Relaxed structures: Zr3Sn on amorphous HfSiO4

The learned potential PET-MAD made the oxide and the electrode by melting and quenching. DFT then relaxed the atoms toward forces of 0.1 eV/Å.

A periodic stack of oxide and electrode (Hf19O76Si19Sn13Zr37), relaxed in r2SCAN:
164
Lattice="10.5 0 0 0 10.5 0 0 0 25.7983" pbc="T T T"
Si 6.51 6.799 0.064
O 3.397 8.403 0.055
O 5.343 3.775 0.227
Si 3.757 4.135 0.201
O 7.343 5.387 0.184
Si 6.971 3.809 0.345
Si 3.011 9.974 0.259
O 3.317 5.703 0.362
O 7.431 8.057 0.42
O 6.846 0.282 0.875
O 10.451 6.491 0.921
O 4.147 0.297 1.05
Si 3.767 7.122 1.025
Si 0.085 10.414 1.049
O 5.356 6.9 1.223
O 1.723 10.119 1.329
O 3.121 3.371 1.494
O 9.701 9.223 1.627
O 7.668 3.179 1.651
Si 5.526 0.41 1.863
O 0.025 3.798 1.858
O 0.035 1.169 2.099
Hf 7.781 9.085 2.072
O 3.025 7.45 2.402
Hf 0.037 5.545 2.635
O 5.501 1.774 2.727
Hf 9.209 2.685 2.775
O 5.722 9.597 2.846
Si 3.019 3.88 3.014
O 1.984 5.11 3.123
O 8.206 0.226 3.387
O 7.645 7.661 3.425
Hf 1.636 0.804 3.489
O 4.456 4.212 3.712
O 9.116 4.603 3.843
O 2.662 2.572 3.919
O 3.646 0.36 4.219
Hf 2.709 6.813 4.27
O 0.095 1.914 4.507
Hf 4.78 2.183 4.477
O 7.941 2.478 4.476
O 0.574 6.787 4.454
O 4.823 7.096 4.487
Si 7.692 0.882 4.733
O 1.006 9.987 4.664
Hf 4.857 9.231 4.789
Si 7.522 7.506 5.013
O 6.153 0.664 5.178
O 3.012 8.522 5.278
O 7.101 5.981 5.441
O 5.978 3.579 5.64
Hf 8.145 4.206 5.614
Hf 5.013 5.387 5.625
O 3.076 5.469 5.649
O 8.961 7.865 5.613
O 6.56 8.555 5.824
Si 10.256 6.957 5.875
Si 10.079 1.596 6.02
O 8.672 0.641 6.065
O 9.759 5.511 6.423
Hf 1.8 9.525 6.459
O 9.596 3.015 6.633
O 0.654 0.787 6.94
O 0.612 7.956 6.86
Sn 4.279 0.066 7.788
Zr 7.198 0.684 8.043
Zr 6.398 8.442 8.117
Zr 10.009 4.363 8.383
Sn 2.875 3.78 8.668
Sn 4.705 6.095 8.709
Zr 1.695 1.187 8.83
Zr 10.324 9.074 8.919
Sn 7.072 3.451 9.063
Sn 1.54 6.275 9.242
Sn 8.41 6.724 9.399
Zr 2.814 8.782 9.963
Zr 9.459 1.858 10.09
Zr 5.375 10.345 10.566
Zr 8.136 9.428 10.74
Zr 4.744 4.097 11.244
Zr 5.666 7.326 11.334
Zr 1.216 3.706 11.44
Zr 8.664 4.507 11.414
Sn 3.043 1.351 11.51
Zr 0.513 10.472 11.572
Zr 0.24 7.444 11.682
Zr 6.964 1.988 11.952
Sn 2.916 6.328 12.242
Sn 8.078 7.046 13.015
Zr 3.309 9.169 13.11
Zr 9.454 2.196 13.31
Zr 6.507 9.624 13.388
Zr 4.713 1.695 13.812
Zr 6.922 4.362 13.941
Zr 10.466 5.016 13.941
Zr 9.836 9.261 14.207
Zr 1.837 2.077 14.511
Zr 3.73 4.57 14.562
Zr 5.392 7.108 14.744
Zr 1.535 7.038 15.066
Zr 7.099 1.712 15.425
Zr 4.782 9.899 15.818
Zr 8.518 6.735 15.907
Zr 1.859 9.788 15.87
Sn 9.885 0.954 16.173
Sn 7.58 9.431 16.367
Zr 9.313 3.824 16.634
Sn 1.684 4.288 16.738
Zr 6.082 5.041 16.807
Zr 4.212 2.361 16.871
Zr 3.455 6.806 17.168
Zr 1.515 1.414 18.088
Zr 5.979 7.739 18.18
Si 8.442 5.833 18.509
Sn 3.545 9.733 18.459
O 9.171 4.322 18.812
O 6.892 5.77 19.282
O 9.393 6.933 19.304
O 10.355 1.625 19.487
O 2.106 2.667 19.693
Hf 0.199 3.73 20.071
O 8.021 0.667 20.43
O 4.202 4.021 20.442
O 6.479 2.772 20.613
Si 9.508 1.175 20.795
Si 10.063 6.911 20.8
Hf 6.025 4.702 20.877
Si 3.034 3.083 20.971
O 1.107 7.414 20.972
O 10.068 5.328 21.186
Si 6.787 1.343 21.263
O 5.562 0.322 21.438
O 9.469 2.755 21.42
O 1.811 4.004 21.648
O 9.169 7.944 21.676
O 10.187 0.233 21.87
O 4.969 6.047 21.979
O 3.405 1.944 22.05
O 6.693 7.997 22.34
O 2.176 9.884 22.292
O 7.332 4.673 22.414
Hf 2.051 7.87 22.632
Hf 4.047 0.138 22.72
O 7.465 1.69 22.772
Si 5.373 7.274 22.924
Si 8.188 8.209 22.94
O 4.114 8.343 22.864
Hf 8.601 3.518 23.176
Hf 0.711 0.209 23.57
O 0.527 2.224 23.618
Hf 1.428 3.987 23.611
O 1.608 6.125 23.704
O 8.168 9.665 23.67
O 8.62 7.099 24.032
O 0.642 8.486 23.951
O 5.392 0.322 24.204
O 10.027 4.668 24.156
O 5.689 6.841 24.46
Hf 7.208 0.638 24.556
O 2.625 0.151 24.65
O 3.032 3.615 24.673
Hf 10.38 6.667 24.759
O 7.599 2.863 24.93
O 10.184 0.298 25.36

A periodic stack of oxide and electrode (Hf19O76Si19Sn13Zr37), relaxed in r2SCAN:
164
Lattice="10.5 0 0 0 10.5 0 0 0 25.7006" pbc="T T T"
O 6.248 6.49 0.158
Si 2.311 6.878 0.253
O 9.511 8.18 0.308
O 6.679 1.138 0.421
Hf 6.216 3.164 0.423
O 9.831 0.462 0.492
O 4.493 10.35 0.473
O 6.743 9.077 0.651
O 2.297 8.362 0.921
O 4.68 4.502 1.089
Si 5.939 10.392 1.195
Hf 2.784 0.388 1.344
Si 6.295 7.628 1.306
O 9.669 5.935 1.359
O 2.445 5.982 1.629
O 3.291 2.157 1.858
O 4.829 7.7 1.914
Si 9.888 0.611 2.089
O 7.032 3.716 2.314
O 1.017 3.856 2.311
Hf 9.606 4.009 2.339
O 7.422 7.349 2.402
O 0.989 0.374 2.492
O 9.349 2.051 2.509
Hf 9.244 7.854 2.567
Hf 2.956 4.023 2.654
O 9.169 9.811 2.724
Hf 3.063 7.597 2.808
O 5.877 10.46 2.794
O 3.209 9.68 3.069
O 1.127 8.03 3.673
Si 6.343 4.057 3.769
O 4.855 3.331 3.884
O 5.999 5.672 3.887
O 3.41 5.812 3.924
O 9.447 4.896 4.056
Hf 1.56 10.266 4.427
O 2.441 3.271 4.542
O 9.266 7.716 4.527
Hf 4.927 9.936 4.459
O 4.548 7.894 4.582
Si 4.767 6.269 4.745
O 3.299 0.549 5.002
O 0.64 1.361 5.018
O 7.178 3.734 5.093
Si 0.266 7.711 5.094
O 5.722 0.882 5.514
Hf 4.182 2.335 5.628
Si 1.31 2.708 5.602
Si 9.866 5.057 5.629
O 0.511 6.254 5.725
O 0.845 8.998 5.917
O 0.179 3.735 6.056
O 4.914 5.803 6.292
O 8.671 5.345 6.699
O 2.388 2.394 6.795
Hf 6.656 4.564 6.906
O 5.446 2.989 6.966
Sn 8.23 8.97 7.422
Zr 6.561 0.933 7.557
Sn 3.739 9.801 8.026
Zr 3.743 6.681 8.147
Zr 0.655 9.296 8.215
Sn 9.579 1.421 8.521
Zr 8.823 6.397 8.717
Zr 2.01 1.568 8.788
Zr 6.005 8.34 9.169
Sn 3.562 3.988 9.452
Sn 1.109 6.678 9.47
Sn 6.103 5.499 9.707
Zr 7.614 2.992 10.036
Zr 5.176 0.999 10.279
Zr 8.116 9.772 10.398
Zr 10.375 3.973 10.618
Zr 2.721 9.218 10.889
Zr 0.198 0.552 11.327
Zr 3.231 6.077 11.559
Zr 7.812 6.757 11.723
Zr 2.184 2.911 11.836
Zr 5.245 3.576 12.021
Zr 0.26 7.949 12.057
Zr 5.426 8.816 12.069
Zr 7.019 1.075 12.761
Sn 8.182 4.05 12.921
Zr 3.97 0.822 13.026
Zr 8.763 9.39 13.452
Zr 0.464 5.331 13.574
Zr 10.457 2.467 13.81
Sn 5.27 6.143 13.761
Zr 2.743 7.668 14.13
Zr 3.207 3.995 14.403
Zr 1.351 10.446 14.499
Zr 7.938 6.655 14.704
Zr 5.621 9.332 14.994
Zr 6.247 3.111 15.072
Zr 8.86 0.919 15.61
Zr 0.085 7.889 15.609
Sn 3.91 1.422 15.9
Zr 9.199 4.293 16.122
Sn 1.734 5.603 16.382
Zr 5.25 6.62 16.667
Sn 7.866 8.732 16.813
Zr 1.216 2.456 16.951
Zr 2.943 8.968 17.036
Zr 6.454 0.922 17.446
Sn 0.272 10.18 17.517
Sn 6.494 4.084 17.797
O 3.924 7.474 18.244
Si 3.635 0.944 18.375
Zr 8.899 2.258 18.476
O 2.556 2.025 19.037
O 3.439 9.956 19.091
O 5.135 1.107 19.4
Si 3.818 6.98 19.754
O 2.576 5.954 19.969
O 5.298 6.414 20.102
Hf 5.923 2.731 20.386
O 7.904 2.733 20.357
O 10.367 1.998 20.483
Hf 1.771 1.918 20.911
O 3.63 8.079 21.043
Hf 4.392 10.265 20.961
Si 1.878 5.355 21.321
O 6.222 9.411 21.293
O 2.201 3.786 21.511
O 0.332 5.734 21.498
Si 5.831 5.826 21.51
O 8.695 10.376 21.487
O 2.302 10.488 21.454
O 4.083 1.959 21.599
O 5.139 4.336 21.591
O 7.369 5.463 21.558
Hf 8.845 1.811 21.816
O 8.466 7.808 22.036
Si 7.69 9.217 21.984
O 6.642 1.687 22.289
Hf 9.069 5.936 22.391
O 2.831 5.94 22.523
Si 3.661 7.334 22.588
O 5.222 6.829 22.683
O 1.186 1.695 23.005
O 9.117 3.676 22.983
Hf 4.119 3.413 23.126
O 4.35 10.352 23.106
Hf 2.123 10.161 23.406
O 2.874 8.326 23.541
O 7.436 9.593 23.637
O 0.279 9.534 23.738
Hf 5.98 0.625 23.815
O 8.793 1.394 23.972
O 9.068 6.124 24.348
Si 9.124 2.942 24.441
O 2.576 3.491 24.374
O 5.434 4.57 24.405
O 5.041 2.226 24.531
Si 1.457 2.362 24.475
Hf 9.213 9.84 24.76
O 0.108 2.99 25.134
O 3.644 6.443 25.119
O 0.971 6.526 25.145
O 2.03 0.952 25.178
O 8.071 3.523 25.519
Si 4.93 5.587 25.559
Si 9.914 6.637 25.594

A periodic stack of oxide and electrode (Hf19O76Si19Sn13Zr37), relaxed in r2SCAN:
164
Lattice="10.5 0 0 0 10.5 0 0 0 26.3376" pbc="T T T"
O 3.791 10.204 0.001
O 9.244 3.884 0.058
O 10.395 8.841 0.112
Hf 1.76 9.408 0.091
O 1.848 3.459 0.442
O 5.584 8.144 0.39
Si 8.861 9.134 0.439
O 8.497 0.24 0.599
O 1.255 0.656 0.744
Hf 7.484 4.503 0.662
O 4.25 2.047 1.024
Hf 0.099 4.691 1.167
O 2.717 8.057 1.453
O 7.108 2.499 1.623
Si 7.574 0.913 1.731
Hf 4.759 9.257 1.748
Hf 2.09 2.01 1.825
O 8.529 8.337 1.804
O 6.174 0.161 2.01
O 5.692 4.808 1.96
O 8.769 5.441 1.968
O 0.303 3.004 2.441
O 0.662 6.53 2.499
O 3.222 0.036 2.571
Hf 5.16 2.93 2.671
Si 2.018 7.418 2.805
O 8.573 0.742 3.092
O 3.182 3.376 3.097
Hf 9.08 7.046 3.206
O 5.198 8.131 3.268
Hf 5.328 6.149 3.609
O 1.477 8.792 3.606
O 3.11 6.637 3.749
Si 2.328 10.169 3.87
O 1.487 1.097 3.972
O 7.261 6.67 3.994
Hf 10.046 2.291 4.192
O 4.629 1.776 4.269
O 8.344 3.218 4.421
O 5.815 4.105 4.367
O 8.806 8.771 4.475
Si 8.401 10.333 4.474
O 9.756 5.896 4.915
O 6.827 10.204 4.852
Hf 2.895 2.759 5.095
O 0.867 3.322 5.214
O 3.242 9.915 5.186
Si 7.024 3.549 5.317
O 9.288 0.759 5.478
O 5.256 6.721 5.584
Hf 6.882 8.16 5.615
Hf 5.137 0.565 5.832
Hf 3.626 7.878 5.902
O 3.037 4.502 5.989
Hf 1.142 5.304 6.043
O 6.561 2.243 6.167
Si 8.808 5.67 6.243
O 7.472 4.777 6.258
O 1.775 7.17 6.265
O 5.229 9.093 6.415
O 8.327 7.138 6.715
O 3.675 1.929 6.816
O 9.918 4.971 7.177
Zr 8.492 0.737 7.705
Zr 3.129 4.156 8.215
Zr 5.672 2.059 8.265
Zr 2.073 7.24 8.463
Zr 8.545 8.34 8.457
Zr 5.725 9.554 8.472
Sn 0.544 9.831 8.64
Zr 2.968 0.874 8.837
Zr 5.004 6.338 9.003
Zr 0.284 4.716 9.116
Sn 8.133 3.147 9.585
Zr 7.765 5.922 10.349
Zr 5.132 3.811 10.51
Zr 7.457 0.489 10.578
Zr 10.227 1.365 10.638
Sn 3.721 8.562 10.578
Sn 2.169 2.935 10.896
Zr 10.39 7.274 10.916
Zr 6.879 8.419 11.242
Zr 2.577 5.788 11.288
Zr 4.743 0.658 11.665
Zr 9.763 4.232 11.959
Zr 1.869 0.184 12.149
Zr 5.443 6.13 12.354
Sn 9.433 9.581 12.461
Zr 7.067 2.896 12.755
Zr 4.141 3.32 13.221
Zr 8.335 6.949 13.407
Zr 3.824 8.493 13.519
Sn 0.692 6.041 13.737
Zr 6.792 10.28 13.85
Zr 1.273 3.05 14.038
Zr 9.377 1.488 14.112
Zr 3.785 0.523 14.685
Zr 3.368 5.895 14.701
Zr 0.863 8.808 14.683
Sn 6.168 4.801 14.899
Zr 9.052 4.537 15.169
Zr 6.201 7.558 15.671
Zr 6.807 2.116 15.844
Sn 3.305 3.197 16.255
Zr 1.363 0.79 16.452
Sn 9.072 7.149 16.456
Zr 3.314 8.287 16.606
Zr 8.693 10.133 16.775
Sn 5.673 10.162 16.882
Sn 9.604 2.492 17.044
Zr 1.123 5.399 16.953
Sn 4.487 5.698 17.521
Sn 0.674 8.656 17.764
O 0.61 5.019 19.264
O 7.691 9.8 19.596
O 8.792 6.851 19.678
O 3.053 3.568 19.829
O 8.633 4.21 19.777
Si 9.606 5.478 19.948
O 5.478 0.961 20.267
Si 1.833 4.512 20.334
Si 7.032 0.493 20.485
O 7.947 1.831 20.54
O 6.119 3.788 20.452
Hf 4.608 2.686 20.811
Si 7.672 3.405 20.78
Hf 7.919 8.205 20.847
O 2.373 5.904 20.951
O 1.103 3.627 21.49
O 9.987 5.565 21.5
O 6.226 7.45 21.541
O 2.128 8.489 21.647
O 7.194 10.223 21.977
Si 2.317 6.97 22.157
O 7.953 3.771 22.345
O 9.216 7.925 22.321
O 1.983 1.419 22.486
O 3.528 3.55 22.497
O 5.612 2.174 22.698
Si 1.949 3.012 22.713
Si 9.914 6.528 22.779
O 3.828 6.864 22.838
Hf 2.46 10.029 22.817
Si 5.452 6.94 22.862
O 4.379 10.019 23.015
O 6.034 5.389 23.156
O 1.02 6.658 23.162
Hf 5.988 0.404 23.452
Si 7.56 4.727 23.587
O 8.805 5.766 23.781
O 1.446 3.571 24.137
Hf 4.839 3.623 24.107
O 5.953 7.807 24.139
O 1.832 9.44 24.484
O 3.897 2.017 24.822
O 6.888 3.826 24.814
O 3.581 4.747 25.123
O 6.005 0.79 25.434
Si 2.025 4.401 25.433
O 7.918 8.626 25.549
Si 6.627 7.644 25.631
Si 4.508 1.113 26.017
O 1.058 5.583 25.959
O 7.062 6.141 25.982
